Relaxed structures: Ir(001) on HfSiO4(101) (zircon structure)

The metal film is strained to fit the substrate, and the learned potential PET-MAD placed it. DFT then relaxed the substrate's upper half and the film's two nearest planes, with the rest of the film rigid.

The strained film alone (32 Ir atoms), relaxed in r2SCAN+rVV10:
32
Lattice="5.5184 0 0 2.2955 10.5557 0 0 0 26.2806" pbc="T T F"
Ir 0.345 1.34 14.724
Ir 3.102 1.346 14.723
Ir 1.655 3.737 14.985
Ir 4.413 3.747 14.988
Ir 1.497 6.62 15.028
Ir 4.259 6.619 15.027
Ir 4.095 9.504 14.986
Ir 6.856 9.497 14.989
Ir 2.922 5.287 16.805
Ir 5.679 5.29 16.809
Ir 2.836 7.949 16.808
Ir 5.594 7.949 16.807
Ir 0.416 0.024 16.934
Ir 3.176 0.024 16.934
Ir 3.04 2.659 16.935
Ir 5.799 2.66 16.935
Ir 1.729 1.342 18.797
Ir 4.488 1.342 18.797
Ir 1.613 3.981 18.797
Ir 4.372 3.981 18.797
Ir 1.497 6.62 18.797
Ir 4.256 6.62 18.797
Ir 4.14 9.258 18.797
Ir 6.899 9.258 18.797
Ir 0.407 0.022 20.714
Ir 3.166 0.022 20.714
Ir 3.05 2.661 20.714
Ir 5.809 2.661 20.714
Ir 2.934 5.3 20.714
Ir 5.694 5.3 20.714
Ir 2.818 7.939 20.714
Ir 5.578 7.939 20.714

The substrate's slab alone (8 Hf, 32 O and 8 Si atoms), relaxed in r2SCAN+rVV10:
48
Lattice="5.5184 0 0 2.2955 10.5557 0 0 0 26.2806" pbc="T T F"
O 4.933 0.012 5.5
O 1.772 3.197 5.501
O 3.321 5.29 5.5
O 5.679 8.475 5.501
Hf 0.787 1.461 5.626
Hf 4.694 6.739 5.626
O 4.683 2.662 5.895
O 3.071 7.94 5.895
Si 2.073 4.594 6.246
Si 5.98 9.872 6.246
O 2.343 0.309 6.289
O 6.25 5.587 6.289
Si 4.738 2.62 7.476
Si 3.127 7.898 7.476
O 0.556 1.631 7.64
O 4.463 6.909 7.64
O 2.191 4.507 7.919
O 6.098 9.785 7.919
O 3.47 2.039 8.279
O 4.924 4.003 8.279
O 1.858 7.317 8.279
O 3.313 9.281 8.279
Hf 2.064 0.515 8.593
Hf 5.971 5.793 8.593
Hf 3.125 3.814 9.654
Hf 7.032 9.092 9.654
O 0.3 0.299 9.977
O 1.755 2.265 9.977
O 4.207 5.577 9.977
O 5.662 7.543 9.977
O 1.421 5.075 10.364
O 5.328 10.353 10.364
O 4.656 2.681 10.62
O 3.045 7.959 10.62
Si 0.476 1.691 10.771
Si 4.382 6.969 10.771
O 2.875 3.998 11.986
Si 1.54 4.987 12.047
O 6.782 9.276 11.986
Si 5.446 10.265 12.047
O 0.538 1.644 12.353
O 4.445 6.921 12.353
Hf 4.435 2.844 12.629
Hf 2.824 8.122 12.629
O 3.449 1.109 12.782
O 5.806 4.293 12.782
O 1.838 6.387 12.782
O 4.194 9.571 12.782

The strained film alone (32 Ir atoms), relaxed in r2SCAN+rVV10:
32
Lattice="5.5184 0 0 2.2955 10.5557 0 0 0 26.2806" pbc="T T F"
Ir 0.726 0.147 14.998
Ir 3.485 0.147 14.998
Ir 0.61 2.786 14.998
Ir 3.369 2.786 14.998
Ir 3.253 5.424 14.998
Ir 6.013 5.424 14.998
Ir 3.138 8.063 14.998
Ir 5.897 8.063 14.998
Ir 2.048 1.466 16.835
Ir 4.808 1.466 16.835
Ir 1.932 4.105 16.835
Ir 4.692 4.105 16.835
Ir 1.817 6.744 16.835
Ir 4.576 6.744 16.835
Ir 4.46 9.383 16.835
Ir 7.219 9.383 16.835
Ir 0.727 0.147 18.781
Ir 3.486 0.147 18.781
Ir 0.611 2.786 18.781
Ir 3.37 2.786 18.781
Ir 3.254 5.425 18.781
Ir 6.014 5.425 18.781
Ir 3.138 8.064 18.781
Ir 5.898 8.064 18.781
Ir 2.049 1.466 20.698
Ir 4.808 1.466 20.698
Ir 1.933 4.105 20.698
Ir 4.692 4.105 20.698
Ir 1.817 6.744 20.698
Ir 4.576 6.744 20.698
Ir 4.46 9.383 20.698
Ir 7.219 9.383 20.698
